Relaxed structures from a DFT study of TiSi2 (Fddd); C54 structure, axes b < a < c, in tension along [100]

They can include metastable forms, forms that only their symmetry keeps from distorting, and reference structures, such as a clean host or a free molecule. Many lattices were held, and may come from another functional.

The crystal (TiSi2), relaxed in r2SCAN with its tensile strain held at 1% and its other strains free:
{"group": "Fddd", "origin": 2, "cell": {"a": 4.778, "b": 8.317, "c": 8.512}, "sites": [["Si", "16f", 0.125, 0.2875, 0.125], ["Ti", "8b", 0.125, 0.125, 0.625]]}

The crystal (TiSi2), relaxed in r2SCAN with its tensile strain held at 2.5% and its other strains free:
{"group": "Fddd", "origin": 2, "cell": {"a": 4.774, "b": 8.44, "c": 8.508}, "sites": [["Si", "16f", 0.125, 0.2872, 0.125], ["Ti", "8b", 0.125, 0.125, 0.625]]}

The crystal (TiSi2), relaxed in r2SCAN with its tensile strain held at 5% and its other strains free:
{"group": "Fddd", "origin": 2, "cell": {"a": 4.768, "b": 8.503, "c": 8.646}, "sites": [["Si", "16g", 0.125, 0.125, 0.4636], ["Ti", "8a", 0.125, 0.125, 0.125]]}

The crystal (TiSi2), relaxed in r2SCAN with its tensile strain held at 7.5% and its other strains free:
{"group": "Fddd", "origin": 2, "cell": {"a": 4.759, "b": 8.498, "c": 8.852}, "sites": [["Si", "16g", 0.125, 0.125, 0.4649], ["Ti", "8a", 0.125, 0.125, 0.125]]}

The crystal (TiSi2), relaxed in r2SCAN with its tensile strain held at 10% and its other strains free:
{"group": "Fddd", "origin": 2, "cell": {"a": 4.75, "b": 8.496, "c": 9.058}, "sites": [["Si", "16g", 0.125, 0.125, 0.4667], ["Ti", "8a", 0.125, 0.125, 0.125]]}

The crystal (TiSi2), relaxed in r2SCAN with its tensile strain held at 12.5% and its other strains free:
{"group": "Fddd", "origin": 2, "cell": {"a": 4.727, "b": 8.507, "c": 9.264}, "sites": [["Si", "16g", 0.125, 0.125, 0.479], ["Ti", "8a", 0.125, 0.125, 0.125]]}

The crystal (TiSi2), relaxed in r2SCAN with its tensile strain held at 8.75% and its other strains free:
{"group": "Fddd", "origin": 2, "cell": {"a": 4.754, "b": 8.498, "c": 8.955}, "sites": [["Si", "16g", 0.125, 0.125, 0.4659], ["Ti", "8a", 0.125, 0.125, 0.125]]}

The crystal (TiSi2), relaxed in r2SCAN with its tensile strain held at 11.25% and its other strains free:
{"group": "Fddd", "origin": 2, "cell": {"a": 4.742, "b": 8.497, "c": 9.161}, "sites": [["Si", "16g", 0.125, 0.125, 0.4699], ["Ti", "8a", 0.125, 0.125, 0.125]]}

The crystal (TiSi2), relaxed in r2SCAN with its tensile strain held at 12.18% and its other strains free:
{"group": "Fddd", "origin": 2, "cell": {"a": 4.734, "b": 8.502, "c": 9.237}, "sites": [["Si", "16g", 0.125, 0.125, 0.4742], ["Ti", "8a", 0.125, 0.125, 0.125]]}

The crystal (TiSi2), relaxed in r2SCAN with its tensile strain held at 11.58% and its other strains free:
{"group": "Fddd", "origin": 2, "cell": {"a": 4.739, "b": 8.499, "c": 9.188}, "sites": [["Si", "16g", 0.125, 0.125, 0.4712], ["Ti", "8a", 0.125, 0.125, 0.125]]}

The crystal (TiSi2), relaxed in r2SCAN with its tensile strain held at 11.87% and its other strains free:
{"group": "Fddd", "origin": 2, "cell": {"a": 4.737, "b": 8.5, "c": 9.212}, "sites": [["Si", "16g", 0.125, 0.125, 0.4727], ["Ti", "8a", 0.125, 0.125, 0.125]]}

The crystal (TiSi2), relaxed in PBEsol with its tensile strain held at 1% and its other strains free:
{"group": "Fddd", "origin": 2, "cell": {"a": 4.759, "b": 8.267, "c": 8.497}, "sites": [["Si", "16f", 0.125, 0.2888, 0.125], ["Ti", "8b", 0.125, 0.125, 0.625]]}

The crystal (TiSi2), relaxed in PBEsol with its tensile strain held at 2.5% and its other strains free:
{"group": "Fddd", "origin": 2, "cell": {"a": 4.753, "b": 8.389, "c": 8.493}, "sites": [["Si", "16f", 0.125, 0.2887, 0.125], ["Ti", "8b", 0.125, 0.125, 0.625]]}

The crystal (TiSi2), relaxed in PBEsol with its tensile strain held at 5% and its other strains free:
{"group": "Fddd", "origin": 2, "cell": {"a": 4.743, "b": 8.487, "c": 8.594}, "sites": [["Si", "16g", 0.125, 0.125, 0.4618], ["Ti", "8a", 0.125, 0.125, 0.125]]}

The crystal (TiSi2), relaxed in PBEsol with its tensile strain held at 7.5% and its other strains free:
{"group": "Fddd", "origin": 2, "cell": {"a": 4.732, "b": 8.484, "c": 8.799}, "sites": [["Si", "16g", 0.125, 0.125, 0.4622], ["Ti", "8a", 0.125, 0.125, 0.125]]}

The crystal (TiSi2), relaxed in PBEsol with its tensile strain held at 10% and its other strains free:
{"group": "Fddd", "origin": 2, "cell": {"a": 4.721, "b": 8.479, "c": 9.003}, "sites": [["Si", "16g", 0.125, 0.125, 0.4631], ["Ti", "8a", 0.125, 0.125, 0.125]]}

The crystal (TiSi2), relaxed in PBEsol with its tensile strain held at 12.5% and its other strains free:
{"group": "Fddd", "origin": 2, "cell": {"a": 4.709, "b": 8.473, "c": 9.208}, "sites": [["Si", "16g", 0.125, 0.125, 0.4645], ["Ti", "8a", 0.125, 0.125, 0.125]]}

The crystal (TiSi2), relaxed in PBEsol with its tensile strain held at 15% and its other strains free:
{"group": "Fddd", "origin": 2, "cell": {"a": 4.685, "b": 8.467, "c": 9.413}, "sites": [["Si", "16g", 0.125, 0.125, 0.4721], ["Ti", "8a", 0.125, 0.125, 0.125]]}

The crystal (TiSi2), relaxed in PBEsol with its tensile strain held at 13.25% and its other strains free:
{"group": "Fddd", "origin": 2, "cell": {"a": 4.702, "b": 8.47, "c": 9.269}, "sites": [["Si", "16g", 0.125, 0.125, 0.4666], ["Ti", "8a", 0.125, 0.125, 0.125]]}

The crystal (TiSi2), relaxed in RPBE with its tensile strain held at 1% and its other strains free:
{"group": "Fddd", "origin": 2, "cell": {"a": 4.829, "b": 8.401, "c": 8.599}, "sites": [["Si", "16f", 0.125, 0.2875, 0.125], ["Ti", "8b", 0.125, 0.125, 0.625]]}

The crystal (TiSi2), relaxed in RPBE with its tensile strain held at 2.5% and its other strains free:
{"group": "Fddd", "origin": 2, "cell": {"a": 4.824, "b": 8.526, "c": 8.595}, "sites": [["Si", "16f", 0.125, 0.2872, 0.125], ["Ti", "8b", 0.125, 0.125, 0.625]]}

The crystal (TiSi2), relaxed in RPBE with its tensile strain held at 5% and its other strains free:
{"group": "Fddd", "origin": 2, "cell": {"a": 4.813, "b": 8.594, "c": 8.734}, "sites": [["Si", "16g", 0.125, 0.125, 0.4634], ["Ti", "8a", 0.125, 0.125, 0.125]]}

The crystal (TiSi2), relaxed in RPBE with its tensile strain held at 7.5% and its other strains free:
{"group": "Fddd", "origin": 2, "cell": {"a": 4.803, "b": 8.587, "c": 8.942}, "sites": [["Si", "16g", 0.125, 0.125, 0.4647], ["Ti", "8a", 0.125, 0.125, 0.125]]}

The crystal (TiSi2), relaxed in RPBE with its tensile strain held at 10% and its other strains free:
{"group": "Fddd", "origin": 2, "cell": {"a": 4.792, "b": 8.581, "c": 9.15}, "sites": [["Si", "16g", 0.125, 0.125, 0.4664], ["Ti", "8a", 0.125, 0.125, 0.125]]}

The crystal (TiSi2), relaxed in RPBE with its tensile strain held at 12.5% and its other strains free:
{"group": "Fddd", "origin": 2, "cell": {"a": 4.775, "b": 8.574, "c": 9.358}, "sites": [["Si", "16g", 0.125, 0.125, 0.4719], ["Ti", "8a", 0.125, 0.125, 0.125]]}

The crystal (TiSi2), relaxed in RPBE with its tensile strain held at 15% and its other strains free:
{"group": "Fddd", "origin": 2, "cell": {"a": 4.755, "b": 8.567, "c": 9.566}, "sites": [["Si", "16g", 0.125, 0.125, 0.4885], ["Ti", "8a", 0.125, 0.125, 0.125]]}

The crystal (TiSi2), relaxed in RPBE with its tensile strain held at 13.75% and its other strains free:
{"group": "Fddd", "origin": 2, "cell": {"a": 4.761, "b": 8.58, "c": 9.462}, "sites": [["Si", "16g", 0.125, 0.125, 0.4823], ["Ti", "8a", 0.125, 0.125, 0.125]]}

The crystal (TiSi2), relaxed in RPBE with its tensile strain held at 13.13% and its other strains free:
{"group": "Fddd", "origin": 2, "cell": {"a": 4.766, "b": 8.582, "c": 9.41}, "sites": [["Si", "16g", 0.125, 0.125, 0.4782], ["Ti", "8a", 0.125, 0.125, 0.125]]}

The crystal (TiSi2), relaxed in RPBE with its tensile strain held at 12.81% and its other strains free:
{"group": "Fddd", "origin": 2, "cell": {"a": 4.773, "b": 8.576, "c": 9.384}, "sites": [["Si", "16g", 0.125, 0.125, 0.4734], ["Ti", "8a", 0.125, 0.125, 0.125]]}

The crystal (TiSi2), relaxed in RPBE with its tensile strain held at 11.6% and its other strains free:
{"group": "Fddd", "origin": 2, "cell": {"a": 4.783, "b": 8.577, "c": 9.283}, "sites": [["Si", "16g", 0.125, 0.125, 0.4692], ["Ti", "8a", 0.125, 0.125, 0.125]]}
